Relaxed structures: C2/m CuAl(001) on C2/m Ga4GeO8(001)

3 cells of CuAl(001) on 4 of Ga4GeO8(001), with [110] along [110]; the film is strained by +2.8% and −2.0% in the plane and −0.2% along its normal. The learned potential PET-MAD placed the film on the substrate, for up to three pairs of terminations. DFT then relaxed up to 6 Å on each side of the interface, with the rest of the substrate held and the rest of the film rigid, and the same atoms of each slab alone.

The interface (45 Al, 45 Cu, 48 Ga, 12 Ge and 96 O atoms), relaxed in r2SCAN+rVV10:
246
Lattice="-1.5036 6.0915 0 -12.0285 0 0 0 0 53.76" pbc="T T F"
O -10.522 1.301 7.301
O -7.515 1.301 7.301
O -4.508 1.301 7.301
O -1.501 1.301 7.301
O -10.524 4.704 8.006
O -7.517 4.704 8.006
O -4.51 4.704 8.006
O -1.503 4.704 8.006
Ga -12.027 5.843 8.213
Ga -9.02 5.843 8.213
Ga -6.013 5.843 8.213
Ga -3.006 5.843 8.213
Ga -10.524 2.783 8.326
Ga -7.517 2.783 8.326
Ga -4.51 2.783 8.326
Ga -1.503 2.783 8.326
O -12.028 2.647 9.387
O -9.021 2.647 9.387
O -6.014 2.647 9.387
O -3.007 2.647 9.387
O -10.526 0.387 10.059
O -7.518 0.387 10.059
O -4.511 0.387 10.059
O -1.504 0.387 10.059
Ge -12.029 1.395 10.807
Ge -9.022 1.395 10.807
Ge -6.015 1.395 10.807
Ge -3.007 1.395 10.807
O -10.525 2.438 11.415
O -7.518 2.438 11.415
O -4.511 2.438 11.415
O -1.504 2.438 11.415
O -12.028 0.586 12.468
O -9.021 0.586 12.468
O -6.014 0.586 12.468
O -3.007 0.586 12.468
Ga -10.525 3.35 12.974
Ga -7.518 3.35 12.974
Ga -4.511 3.35 12.974
Ga -1.504 3.35 12.974
O -12.028 4.364 13.153
O -9.021 4.364 13.153
O -6.014 4.364 13.153
O -3.007 4.364 13.153
Ga -10.525 0.167 13.585
Ga -7.518 0.167 13.585
Ga -4.511 0.167 13.585
Ga -1.504 0.167 13.585
O -10.525 2.085 14.359
O -7.518 2.085 14.359
O -4.511 2.085 14.359
O -1.504 2.085 14.359
O -10.525 6.044 14.943
O -7.518 6.044 14.943
O -4.511 6.044 14.943
O -1.504 6.044 14.943
Ga -12.028 1.87 15.717
Ga -9.021 1.87 15.717
Ga -6.014 1.87 15.717
Ga -3.007 1.87 15.717
O -12.028 3.765 16.149
O -9.021 3.765 16.149
O -6.014 3.765 16.149
O -3.007 3.765 16.149
Ga -10.525 4.779 16.328
Ga -7.518 4.779 16.328
Ga -4.511 4.779 16.328
Ga -1.504 4.779 16.328
O -10.525 1.452 16.834
O -7.518 1.452 16.834
O -4.511 1.452 16.834
O -1.504 1.452 16.834
O -10.525 5.65 17.954
O -7.518 5.65 17.954
O -4.511 5.65 17.954
O -1.504 5.65 17.954
Ge -10.525 0.679 18.495
Ge -7.518 0.679 18.495
Ge -4.511 0.679 18.495
Ge -1.504 0.679 18.495
O -12.028 1.8 19.036
O -9.021 1.8 19.036
O -6.014 1.8 19.036
O -3.007 1.8 19.036
O -12.028 5.998 20.155
O -9.021 5.998 20.155
O -6.014 5.998 20.155
O -3.007 5.998 20.155
Ga -12.028 2.67 20.662
Ga -9.021 2.67 20.662
Ga -6.014 2.67 20.662
Ga -3.007 2.67 20.662
O -10.525 3.685 20.84
O -7.518 3.685 20.84
O -4.511 3.685 20.84
O -1.504 3.685 20.84
Ga -10.525 5.58 21.273
Ga -7.518 5.58 21.273
Ga -4.511 5.58 21.273
Ga -1.504 5.58 21.273
O -12.028 1.406 22.047
O -9.021 1.406 22.047
O -6.014 1.406 22.047
O -3.007 1.406 22.047
O -12.028 5.364 22.63
O -9.021 5.364 22.63
O -6.014 5.364 22.63
O -3.007 5.364 22.63
Ga -10.525 1.191 23.405
Ga -7.518 1.191 23.405
Ga -4.511 1.191 23.405
Ga -1.504 1.191 23.405
O -10.525 3.086 23.837
O -7.518 3.086 23.837
O -4.511 3.086 23.837
O -1.504 3.086 23.837
Ga -12.028 4.1 24.015
Ga -9.021 4.1 24.015
Ga -6.014 4.1 24.015
Ga -3.007 4.1 24.015
O -12.017 0.744 24.494
O -9.011 0.764 24.514
O -6.023 0.761 24.508
O -3.011 0.754 24.494
O -3.003 4.961 25.636
O -12.008 4.961 25.655
O -9.018 4.964 25.672
O -6.005 4.962 25.651
Ge -9.015 0.023 26.187
Ge -6.001 0.021 26.167
Ge -2.992 0.008 26.158
Ge -13.52 6.086 26.159
O -1.482 1.115 26.606
O -10.504 1.113 26.687
O -7.534 1.132 26.744
O -4.515 1.124 26.654
O -3.039 3.179 27.929
O -1.512 5.412 27.872
O -7.492 5.478 27.898
O -4.482 5.499 27.903
Ga -1.514 2.22 28.042
O -11.995 3.148 28.043
O -10.489 5.484 27.962
Ga -4.544 2.186 28.142
O -6.108 3.122 28.145
Ga -10.602 2.02 28.289
Ga -7.533 2.024 28.358
O -9.074 3.003 28.531
Ga -2.997 4.831 28.927
Ga -12.026 4.931 28.929
Ga -8.978 4.874 28.938
Ga -5.979 4.911 28.918
O -10.865 0.853 29.698
O -1.615 1.42 29.722
O -4.455 1.658 29.901
O -7.554 1.497 30.224
Al -0.283 0.816 30.834
Al -2.979 1.926 30.84
Al -8.386 6.017 31.081
Al -12.03 4.104 31.3
Cu -2.562 4.482 31.263
Al -5.11 4.801 31.272
Cu -9.688 0.329 31.413
Cu -5.718 2.425 31.389
Al -8.493 2.562 31.442
Cu -10.751 2.245 32.514
Cu -9.85 4.622 32.511
Cu -2.196 0.21 32.605
Cu -4.848 0.503 32.6
Cu -1.354 2.612 32.599
Cu -7.187 4.211 32.595
Al -9.602 0.487 33.807
Al -6.048 2.477 33.802
Al -2.546 4.547 33.773
Al -3.276 1.836 33.938
Al -8.254 5.862 33.977
Al -11.703 3.818 34.052
Al -0.374 1.076 34.227
Al -8.891 3.159 34.297
Al -5.369 5.143 34.287
Cu -5.111 0.974 35.526
Cu -7.749 1.361 35.471
Cu -1.6 3.018 35.493
Cu -4.231 3.377 35.489
Cu -10.122 5.074 35.538
Cu -12.764 5.426 35.479
Al -9.897 0.954 36.792
Cu -0.407 1.171 36.82
Al -2.947 1.39 36.848
Al -6.388 2.985 36.792
Cu -8.927 3.202 36.82
Al -11.467 3.42 36.848
Al -2.88 5.015 36.792
Cu -5.419 5.232 36.82
Al -7.959 5.45 36.848
Cu -7.734 1.339 38.096
Cu -4.226 3.37 38.096
Cu -12.746 5.4 38.096
Cu -5.084 0.957 38.169
Cu -1.575 2.988 38.169
Cu -10.095 5.018 38.169
Al -0.427 1.224 39.399
Al -8.948 3.255 39.399
Al -5.439 5.285 39.399
Al -9.617 0.527 39.618
Al -6.108 2.558 39.618
Al -2.6 4.588 39.618
Al -3.271 1.86 39.839
Al -11.791 3.891 39.839
Al -8.282 5.921 39.839
Cu -2.121 0.097 41.067
Cu -7.99 1.745 41.141
Cu -10.641 2.127 41.067
Cu -4.482 3.776 41.141
Cu -7.133 4.158 41.067
Cu -13.002 5.806 41.141
Al -9.322 0.088 42.448
Al -0.75 1.713 42.389
Cu -3.283 1.917 42.399
Al -5.814 2.118 42.448
Al -9.27 3.743 42.389
Cu -11.804 3.947 42.399
Al -2.305 4.149 42.448
Al -5.762 5.774 42.389
Cu -8.295 5.978 42.399
Cu -2.098 0.067 43.661
Cu -7.973 1.741 43.668
Cu -10.618 2.098 43.661
Cu -4.465 3.771 43.668
Cu -7.11 4.128 43.661
Cu -12.985 5.802 43.668
Al -3.357 2.02 44.972
Al -11.878 4.051 44.972
Al -8.369 6.081 44.972
Al -0.374 1.137 45.314
Al -8.895 3.168 45.314
Al -5.386 5.198 45.314
Al -9.668 0.584 45.407
Al -6.159 2.614 45.407
Al -2.651 4.645 45.407
Cu -2.349 0.47 46.509
Cu -4.975 0.829 46.454
Cu -10.869 2.501 46.509
Cu -1.466 2.86 46.454
Cu -7.361 4.531 46.509
Cu -9.986 4.89 46.454

The strained slab of C2/m CuAl(001) alone (45 Al and 45 Cu atoms), relaxed in r2SCAN+rVV10:
90
Lattice="-1.5036 6.0915 0 -12.0285 0 0 0 0 28.8" pbc="T T F"
Al -6.964 0.205 6.797
Cu -9.461 0.369 6.811
Al -3.455 2.235 6.797
Cu -5.952 2.399 6.811
Al -11.975 4.265 6.797
Cu -2.444 4.43 6.81
Al -11.946 0.518 6.969
Al -8.438 2.548 6.968
Al -4.93 4.579 6.969
Cu -4.756 0.534 7.914
Cu -1.248 2.564 7.914
Cu -9.768 4.595 7.914
Cu -2.139 0.226 7.988
Cu -10.66 2.256 7.988
Cu -7.151 4.287 7.988
Al -9.522 0.471 9.286
Al -6.014 2.502 9.286
Al -2.505 4.532 9.286
Al -3.151 1.8 9.513
Al -11.671 3.83 9.514
Al -8.162 5.861 9.513
Al -0.333 1.127 9.759
Al -8.853 3.157 9.759
Al -5.344 5.188 9.759
Cu -5.048 1.013 11.025
Cu -7.691 1.377 10.977
Cu -1.54 3.044 11.026
Cu -4.182 3.408 10.977
Cu -10.06 5.074 11.025
Cu -12.702 5.438 10.977
Al -9.828 0.964 12.281
Cu -0.338 1.181 12.309
Al -2.879 1.4 12.337
Al -6.32 2.995 12.281
Cu -8.858 3.212 12.309
Al -11.399 3.43 12.337
Al -2.812 5.025 12.281
Cu -5.35 5.242 12.309
Al -7.891 5.461 12.337
Cu -7.665 1.349 13.585
Cu -4.157 3.38 13.585
Cu -12.677 5.41 13.585
Cu -5.015 0.968 13.658
Cu -1.507 2.998 13.658
Cu -10.027 5.029 13.658
Al -0.359 1.234 14.888
Al -8.879 3.265 14.888
Al -5.371 5.295 14.888
Al -9.548 0.538 15.107
Al -6.04 2.568 15.107
Al -2.531 4.599 15.107
Al -3.202 1.87 15.328
Al -11.722 3.901 15.328
Al -8.214 5.931 15.328
Cu -2.052 0.107 16.555
Cu -7.922 1.756 16.63
Cu -10.572 2.138 16.555
Cu -4.413 3.786 16.63
Cu -7.064 4.168 16.555
Cu -12.934 5.816 16.63
Al -9.253 0.098 17.937
Al -0.681 1.723 17.878
Cu -3.215 1.927 17.888
Al -5.745 2.128 17.937
Al -9.202 3.753 17.878
Cu -11.735 3.957 17.888
Al -2.237 4.159 17.937
Al -5.693 5.784 17.878
Cu -8.227 5.988 17.888
Cu -2.029 0.078 19.15
Cu -10.55 2.108 19.15
Cu -7.041 4.139 19.15
Cu -7.905 1.751 19.157
Cu -4.397 3.781 19.157
Cu -12.917 5.812 19.157
Al -6.797 0 20.461
Al -3.289 2.031 20.461
Al -11.809 4.061 20.461
Al -0.306 1.147 20.803
Al -8.826 3.178 20.803
Al -5.318 5.208 20.803
Al -9.599 0.594 20.896
Al -6.091 2.625 20.896
Al -2.582 4.655 20.896
Cu -4.906 0.84 21.943
Cu -1.398 2.87 21.943
Cu -9.918 4.901 21.943
Cu -2.28 0.48 21.998
Cu -10.801 2.511 21.998
Cu -7.292 4.541 21.998

The interface (45 Al, 45 Cu, 48 Ga, 12 Ge and 96 O atoms), relaxed in r2SCAN+rVV10:
246
Lattice="-1.5036 6.0915 0 -12.0285 0 0 0 0 51.84" pbc="T T F"
O -10.522 1.301 6.538
O -7.515 1.301 6.538
O -4.508 1.301 6.538
O -1.501 1.301 6.538
O -10.524 4.704 7.242
O -7.517 4.704 7.242
O -4.51 4.704 7.242
O -1.503 4.704 7.242
Ga -12.027 5.843 7.45
Ga -9.02 5.843 7.45
Ga -6.013 5.843 7.45
Ga -3.006 5.843 7.45
Ga -10.524 2.783 7.562
Ga -7.517 2.783 7.562
Ga -4.51 2.783 7.562
Ga -1.503 2.783 7.562
O -12.028 2.647 8.623
O -9.021 2.647 8.623
O -6.014 2.647 8.623
O -3.007 2.647 8.623
O -10.526 0.387 9.296
O -7.518 0.387 9.296
O -4.511 0.387 9.296
O -1.504 0.387 9.296
Ge -12.029 1.395 10.044
Ge -9.022 1.395 10.044
Ge -6.015 1.395 10.044
Ge -3.007 1.395 10.044
O -10.525 2.438 10.652
O -7.518 2.438 10.652
O -4.511 2.438 10.652
O -1.504 2.438 10.652
O -12.028 0.586 11.704
O -9.021 0.586 11.704
O -6.014 0.586 11.704
O -3.007 0.586 11.704
Ga -10.525 3.35 12.211
Ga -7.518 3.35 12.211
Ga -4.511 3.35 12.211
Ga -1.504 3.35 12.211
O -12.028 4.364 12.389
O -9.021 4.364 12.389
O -6.014 4.364 12.389
O -3.007 4.364 12.389
Ga -10.525 0.167 12.822
Ga -7.518 0.167 12.822
Ga -4.511 0.167 12.822
Ga -1.504 0.167 12.822
O -10.525 2.085 13.596
O -7.518 2.085 13.596
O -4.511 2.085 13.596
O -1.504 2.085 13.596
O -10.525 6.044 14.179
O -7.518 6.044 14.179
O -4.511 6.044 14.179
O -1.504 6.044 14.179
Ga -12.028 1.87 14.953
Ga -9.021 1.87 14.953
Ga -6.014 1.87 14.953
Ga -3.007 1.87 14.953
O -12.028 3.765 15.386
O -9.021 3.765 15.386
O -6.014 3.765 15.386
O -3.007 3.765 15.386
Ga -10.525 4.779 15.564
Ga -7.518 4.779 15.564
Ga -4.511 4.779 15.564
Ga -1.504 4.779 15.564
O -10.525 1.452 16.071
O -7.518 1.452 16.071
O -4.511 1.452 16.071
O -1.504 1.452 16.071
O -10.525 5.65 17.191
O -7.518 5.65 17.191
O -4.511 5.65 17.191
O -1.504 5.65 17.191
Ge -10.525 0.679 17.731
Ge -7.518 0.679 17.731
Ge -4.511 0.679 17.731
Ge -1.504 0.679 17.731
O -12.028 1.8 18.272
O -9.021 1.8 18.272
O -6.014 1.8 18.272
O -3.007 1.8 18.272
O -12.028 5.998 19.392
O -9.021 5.998 19.392
O -6.014 5.998 19.392
O -3.007 5.998 19.392
Ga -12.028 2.67 19.898
Ga -9.021 2.67 19.898
Ga -6.014 2.67 19.898
Ga -3.007 2.67 19.898
O -10.525 3.685 20.077
O -7.518 3.685 20.077
O -4.511 3.685 20.077
O -1.504 3.685 20.077
Ga -10.525 5.58 20.509
Ga -7.518 5.58 20.509
Ga -4.511 5.58 20.509
Ga -1.504 5.58 20.509
O -12.028 1.406 21.284
O -9.021 1.406 21.284
O -6.014 1.406 21.284
O -3.007 1.406 21.284
O -12.028 5.364 21.867
O -9.021 5.364 21.867
O -6.014 5.364 21.867
O -3.007 5.364 21.867
Ga -10.525 1.191 22.641
Ga -7.518 1.191 22.641
Ga -4.511 1.191 22.641
Ga -1.504 1.191 22.641
O -10.525 3.086 23.073
O -7.518 3.086 23.073
O -4.511 3.086 23.073
O -1.504 3.086 23.073
Ga -12.028 4.1 23.252
Ga -9.021 4.1 23.252
Ga -6.014 4.1 23.252
Ga -3.007 4.1 23.252
O -6.006 0.732 23.739
O -9.03 0.781 23.739
O -3.002 0.754 23.745
O -12.029 0.798 23.758
O -5.998 4.938 24.902
O -12.048 5.002 24.864
O -9.027 4.965 24.877
O -3 4.963 24.887
Ge -12.02 0.039 25.411
Ge -9.029 0.041 25.393
Ge -7.521 6.067 25.418
Ge -4.501 6.083 25.407
O -7.499 1.133 25.868
O -4.5 1.089 25.922
O -10.518 1.146 26.004
O -1.513 1.109 25.952
O -10.578 5.375 27.042
O -7.55 5.299 27.121
O -4.463 5.375 27.144
O -1.508 5.403 27.116
Ga -7.473 2.18 27.379
Ga -4.503 2.02 27.516
O -12.04 2.997 27.503
Ga -1.456 1.91 27.607
Ga -10.472 2.072 27.633
O -8.994 3.136 27.608
O -5.942 3.136 27.573
O -2.945 2.965 27.756
Ga -12.036 4.781 28.094
Ga -2.998 4.934 28.195
Ga -9.134 5.057 28.207
Ga -6.017 5.081 28.214
O -7.45 0.88 28.708
O -4.524 0.786 28.849
O -1.373 0.831 29.121
O -10.464 1.541 29.41
Cu -2.753 3.267 30.009
Cu -5.964 1.174 30.135
Cu -5.276 3.71 30.093
Cu -10.865 5.137 30.149
Cu -1.488 5.345 30.08
Cu -8.528 1.616 30.162
Al -1.549 1.365 30.859
Al -10.62 0.911 31.097
Al -9.678 3.538 31.298
Al -6.41 5.479 31.289
Al -6.985 2.815 31.514
Al -3.596 4.794 31.463
Al -4.231 2.097 31.664
Al -12.614 3.939 31.659
Al -7.616 0.013 31.768
Cu -1.869 6.042 32.675
Cu -3.046 0.351 32.855
Cu -8.879 1.904 32.923
Cu -11.434 2.275 32.899
Cu -7.988 4.344 33.038
Cu -5.387 4.029 33.062
Al -10.266 0.327 34.228
Al -1.585 1.875 34.164
Cu -4.14 2.163 34.241
Al -10.172 3.955 34.217
Cu -12.708 4.162 34.19
Al -3.186 4.44 34.23
Cu -7.7 0.106 34.286
Al -6.712 2.332 34.297
Al -6.648 6.027 34.258
Cu -2.973 0.28 35.522
Cu -11.493 2.311 35.522
Cu -7.985 4.341 35.522
Cu -8.843 1.929 35.595
Cu -5.334 3.96 35.595
Cu -1.826 5.99 35.595
Al -7.695 0.165 36.825
Al -4.186 2.196 36.825
Al -12.707 4.226 36.825
Al -1.347 1.499 37.044
Al -9.867 3.53 37.044
Al -6.359 5.56 37.044
Al -10.538 0.801 37.266
Al -7.029 2.832 37.266
Al -3.521 4.862 37.266
Cu -5.88 1.069 38.493
Cu -2.372 3.099 38.493
Cu -10.892 5.13 38.493
Cu -3.229 0.687 38.567
Cu -11.749 2.717 38.567
Cu -8.241 4.748 38.567
Al -8.017 0.636 39.814
Cu -10.555 0.853 39.843
Al -4.508 2.667 39.814
Cu -7.047 2.884 39.843
Al -13.029 4.697 39.814
Cu -3.538 4.914 39.843
Al -1.067 1.071 39.871
Al -9.587 3.102 39.871
Al -6.079 5.133 39.871
Cu -5.851 1.016 41.12
Cu -2.343 3.047 41.12
Cu -10.863 5.078 41.12
Cu -3.207 0.66 41.162
Cu -11.727 2.691 41.162
Cu -8.219 4.721 41.162
Al -10.56 0.904 42.36
Al -7.052 2.934 42.36
Al -3.543 4.965 42.36
Al -7.745 0.237 42.61
Al -4.237 2.268 42.61
Al -12.757 4.298 42.61
Al -1.384 1.56 42.851
Al -9.904 3.591 42.851
Al -6.396 5.622 42.851
Cu -8.738 1.803 44.138
Cu -5.23 3.833 44.138
Cu -1.721 5.864 44.138
Cu -6.135 1.508 44.195
Cu -2.627 3.538 44.195
Cu -11.147 5.569 44.195
Al -10.956 1.513 45.181
Al -7.448 3.543 45.181
Al -3.94 5.574 45.181
Cu -1.415 1.668 45.326
Al -3.926 1.841 45.348
Cu -9.935 3.698 45.326
Al -12.447 3.871 45.348
Cu -6.427 5.729 45.326
Al -8.938 5.902 45.348

The strained slab of C2/m CuAl(001) alone (45 Al and 45 Cu atoms), relaxed in r2SCAN+rVV10:
90
Lattice="-1.5036 6.0915 0 -12.0285 0 0 0 0 28.8" pbc="T T F"
Cu -5.98 1.308 6.848
Cu -8.598 1.62 6.799
Cu -2.472 3.337 6.848
Cu -5.089 3.651 6.797
Cu -10.992 5.369 6.849
Cu -1.582 5.68 6.799
Al -10.613 1.015 7.948
Al -1.29 1.526 7.887
Al -9.808 3.559 7.887
Al -6.3 5.589 7.886
Al -7.102 3.044 7.95
Al -3.594 5.072 7.952
Al -7.56 0.063 8.281
Al -4.053 2.094 8.281
Al -12.572 4.122 8.28
Cu -2.974 0.373 9.64
Cu -8.847 2.025 9.628
Cu -11.494 2.403 9.64
Cu -5.339 4.056 9.629
Cu -7.985 4.434 9.64
Cu -1.831 6.086 9.628
Al -1.622 2.015 10.85
Al -10.142 4.045 10.849
Al -6.634 6.076 10.85
Cu -7.67 0.194 10.897
Al -10.208 0.405 10.891
Cu -4.162 2.225 10.897
Al -6.699 2.435 10.891
Cu -12.682 4.255 10.896
Al -3.191 4.466 10.892
Cu -2.962 0.364 12.176
Cu -8.832 2.013 12.249
Cu -11.482 2.394 12.176
Cu -5.323 4.043 12.249
Cu -7.974 4.425 12.176
Cu -1.815 6.074 12.249
Al -7.684 0.249 13.479
Al -4.176 2.279 13.479
Al -12.696 4.31 13.479
Al -1.336 1.583 13.698
Al -9.856 3.613 13.698
Al -6.348 5.644 13.698
Al -10.527 0.885 13.92
Al -7.018 2.915 13.92
Al -3.51 4.946 13.92
Cu -5.869 1.152 15.147
Cu -2.361 3.183 15.147
Cu -10.881 5.213 15.147
Cu -3.218 0.77 15.221
Cu -11.738 2.801 15.221
Cu -8.23 4.831 15.221
Al -8.006 0.72 16.468
Cu -10.544 0.936 16.497
Al -1.056 1.155 16.525
Al -4.497 2.75 16.468
Cu -7.036 2.967 16.497
Al -9.576 3.186 16.525
Al -13.018 4.781 16.468
Cu -3.527 4.998 16.497
Al -6.068 5.216 16.525
Cu -3.196 0.744 17.816
Cu -5.84 1.1 17.774
Cu -11.716 2.774 17.816
Cu -2.332 3.131 17.774
Cu -8.208 4.805 17.816
Cu -10.852 5.161 17.774
Al -10.549 0.987 19.014
Al -7.041 3.018 19.014
Al -3.532 5.048 19.014
Al -7.734 0.321 19.265
Al -4.226 2.351 19.265
Al -12.746 4.382 19.265
Al -1.373 1.644 19.505
Al -9.893 3.675 19.505
Al -6.385 5.705 19.505
Cu -6.124 1.591 20.849
Cu -8.727 1.886 20.792
Cu -2.616 3.622 20.849
Cu -5.219 3.917 20.792
Cu -11.136 5.652 20.849
Cu -1.71 5.947 20.792
Al -10.945 1.596 21.835
Al -7.437 3.627 21.835
Al -3.929 5.657 21.835
Cu -1.404 1.751 21.98
Al -3.915 1.924 22.002
Cu -9.924 3.782 21.98
Al -12.436 3.955 22.002
Cu -6.416 5.812 21.98
Al -8.927 5.985 22.002

The interface (45 Al, 45 Cu, 48 Ga, 12 Ge and 96 O atoms), relaxed in r2SCAN+rVV10:
246
Lattice="-1.5036 6.0915 0 -12.0285 0 0 0 0 51.84" pbc="T T F"
O -10.522 1.301 6.542
O -7.515 1.301 6.542
O -4.508 1.301 6.542
O -1.501 1.301 6.542
O -10.524 4.704 7.246
O -7.517 4.704 7.246
O -4.51 4.704 7.246
O -1.503 4.704 7.246
Ga -12.027 5.843 7.454
Ga -9.02 5.843 7.454
Ga -6.013 5.843 7.454
Ga -3.006 5.843 7.454
Ga -10.524 2.783 7.567
Ga -7.517 2.783 7.567
Ga -4.51 2.783 7.567
Ga -1.503 2.783 7.567
O -12.028 2.647 8.627
O -9.021 2.647 8.627
O -6.014 2.647 8.627
O -3.007 2.647 8.627
O -10.526 0.387 9.3
O -7.518 0.387 9.3
O -4.511 0.387 9.3
O -1.504 0.387 9.3
Ge -12.029 1.395 10.048
Ge -9.022 1.395 10.048
Ge -6.015 1.395 10.048
Ge -3.007 1.395 10.048
O -10.525 2.438 10.656
O -7.518 2.438 10.656
O -4.511 2.438 10.656
O -1.504 2.438 10.656
O -12.028 0.586 11.709
O -9.021 0.586 11.709
O -6.014 0.586 11.709
O -3.007 0.586 11.709
Ga -10.525 3.35 12.215
Ga -7.518 3.35 12.215
Ga -4.511 3.35 12.215
Ga -1.504 3.35 12.215
O -12.028 4.364 12.393
O -9.021 4.364 12.393
O -6.014 4.364 12.393
O -3.007 4.364 12.393
Ga -10.525 0.167 12.826
Ga -7.518 0.167 12.826
Ga -4.511 0.167 12.826
Ga -1.504 0.167 12.826
O -10.525 2.085 13.6
O -7.518 2.085 13.6
O -4.511 2.085 13.6
O -1.504 2.085 13.6
O -10.525 6.044 14.183
O -7.518 6.044 14.183
O -4.511 6.044 14.183
O -1.504 6.044 14.183
Ga -12.028 1.87 14.958
Ga -9.021 1.87 14.958
Ga -6.014 1.87 14.958
Ga -3.007 1.87 14.958
O -12.028 3.765 15.39
O -9.021 3.765 15.39
O -6.014 3.765 15.39
O -3.007 3.765 15.39
Ga -10.525 4.779 15.568
Ga -7.518 4.779 15.568
Ga -4.511 4.779 15.568
Ga -1.504 4.779 15.568
O -10.525 1.452 16.075
O -7.518 1.452 16.075
O -4.511 1.452 16.075
O -1.504 1.452 16.075
O -10.525 5.65 17.195
O -7.518 5.65 17.195
O -4.511 5.65 17.195
O -1.504 5.65 17.195
Ge -10.525 0.679 17.736
Ge -7.518 0.679 17.736
Ge -4.511 0.679 17.736
Ge -1.504 0.679 17.736
O -12.028 1.8 18.276
O -9.021 1.8 18.276
O -6.014 1.8 18.276
O -3.007 1.8 18.276
O -12.028 5.998 19.396
O -9.021 5.998 19.396
O -6.014 5.998 19.396
O -3.007 5.998 19.396
Ga -12.028 2.67 19.903
Ga -9.021 2.67 19.903
Ga -6.014 2.67 19.903
Ga -3.007 2.67 19.903
O -10.525 3.685 20.081
O -7.518 3.685 20.081
O -4.511 3.685 20.081
O -1.504 3.685 20.081
Ga -10.525 5.58 20.514
Ga -7.518 5.58 20.514
Ga -4.511 5.58 20.514
Ga -1.504 5.58 20.514
O -12.028 1.406 21.288
O -9.021 1.406 21.288
O -6.014 1.406 21.288
O -3.007 1.406 21.288
O -12.028 5.364 21.871
O -9.021 5.364 21.871
O -6.014 5.364 21.871
O -3.007 5.364 21.871
Ga -10.525 1.191 22.645
Ga -7.518 1.191 22.645
Ga -4.511 1.191 22.645
Ga -1.504 1.191 22.645
O -10.525 3.086 23.078
O -7.518 3.086 23.078
O -4.511 3.086 23.078
O -1.504 3.086 23.078
Ga -12.028 4.1 23.256
Ga -9.021 4.1 23.256
Ga -6.014 4.1 23.256
Ga -3.007 4.1 23.256
O -12.029 0.747 23.745
O -3.005 0.733 23.744
O -6.021 0.76 23.737
O -9.019 0.778 23.756
O -6.012 4.949 24.896
O -3.011 4.938 24.903
O -12.031 4.951 24.887
O -9.035 4.982 24.874
Ge -9.025 0.021 25.417
Ge -6.029 0.022 25.396
Ge -13.527 6.077 25.411
Ge -4.516 6.069 25.43
O -10.529 1.09 25.932
O -4.517 1.119 25.877
O -1.513 1.082 25.92
O -7.503 1.132 25.983
O -10.516 5.367 27.11
O -7.57 5.364 27.061
O -1.497 5.378 27.13
O -4.538 5.348 27.183
Ga -1.479 2.124 27.433
Ga -4.496 2.209 27.354
O -11.947 3.043 27.533
O -2.966 3.151 27.475
Ga -10.523 1.898 27.602
Ga -7.468 1.986 27.638
O -9.019 2.928 27.56
O -6.028 3.118 27.717
Ga -9.034 4.721 28.067
Ga -12.049 4.937 28.203
Ga -6.126 5.089 28.239
Ga -2.998 5.047 28.254
O -4.453 0.944 28.714
O -1.434 0.948 28.884
O -10.46 0.713 28.994
O -7.457 1.115 29.29
Cu -10.401 5.463 30.03
Cu -5.618 1.602 30.145
Cu -2.132 3.715 30.147
Cu -7.826 5.122 30.126
Cu -3.155 1.28 30.167
Cu -11.705 3.522 30.254
Al -0.787 1.402 30.53
Cu -10.376 1.426 31.024
Al -7.868 1.332 31.064
Al -9.368 3.625 31.319
Al -4.26 3.206 31.392
Cu -3.347 5.434 31.369
Cu -6.762 3.411 31.466
Al -12.866 5.34 31.454
Al -5.813 5.61 31.485
Cu -10.622 5.653 32.481
Cu -2.905 1.204 32.618
Cu -5.667 1.526 32.614
Cu -11.534 3.131 32.631
Cu -8.02 5.232 32.649
Cu -2.098 3.586 32.675
Al -10.363 1.372 33.802
Al -6.845 3.476 33.931
Al -3.354 5.481 33.891
Al -7.544 0.751 34.068
Al -3.994 2.739 34.114
Al -12.475 4.763 34.128
Al -4.678 0.04 34.337
Al -1.14 2.032 34.311
Al -9.686 4.087 34.273
Cu -12.037 0.296 35.55
Cu -8.529 2.327 35.55
Cu -5.02 4.357 35.55
Cu -5.878 1.945 35.624
Cu -2.369 3.975 35.624
Cu -10.89 6.006 35.624
Cu -4.684 0.081 36.899
Al -7.224 0.299 36.927
Al -10.665 1.894 36.871
Cu -1.176 2.111 36.899
Al -3.716 2.33 36.927
Al -7.157 3.925 36.871
Cu -9.696 4.141 36.899
Al -12.236 4.36 36.927
Al -3.649 5.955 36.871
Cu -12.011 0.249 38.175
Cu -5.852 1.897 38.248
Cu -8.503 2.279 38.175
Cu -2.344 3.928 38.248
Cu -4.994 4.31 38.175
Cu -10.864 5.958 38.248
Al -4.705 0.134 39.478
Al -1.196 2.164 39.478
Al -9.716 4.195 39.478
Al -10.386 1.467 39.697
Al -6.877 3.498 39.697
Al -3.369 5.528 39.697
Al -7.548 0.77 39.918
Al -4.039 2.8 39.918
Al -12.559 4.831 39.918
Cu -2.881 1.034 41.145
Cu -11.402 3.064 41.145
Cu -7.893 5.095 41.145
Cu -0.237 0.672 41.176
Cu -8.757 2.703 41.176
Cu -5.249 4.733 41.176
Cu -7.566 0.846 42.432
Cu -4.058 2.877 42.432
Cu -12.578 4.907 42.432
Al -5.028 0.627 42.464
Al -10.095 1.057 42.503
Al -1.52 2.657 42.464
Al -6.587 3.088 42.503
Al -10.04 4.688 42.464
Al -3.078 5.118 42.503
Cu -0.214 0.662 43.808
Cu -2.877 1.016 43.77
Cu -8.734 2.693 43.808
Cu -11.397 3.046 43.77
Cu -5.226 4.723 43.808
Cu -7.888 5.077 43.77
Al -7.558 0.836 44.996
Al -4.05 2.866 44.996
Al -12.57 4.897 44.996
Al -4.805 0.257 45.359
Al -10.331 1.438 45.37
Al -1.296 2.288 45.359
Al -6.822 3.469 45.37
Al -9.817 4.318 45.359
Al -3.314 5.499 45.37
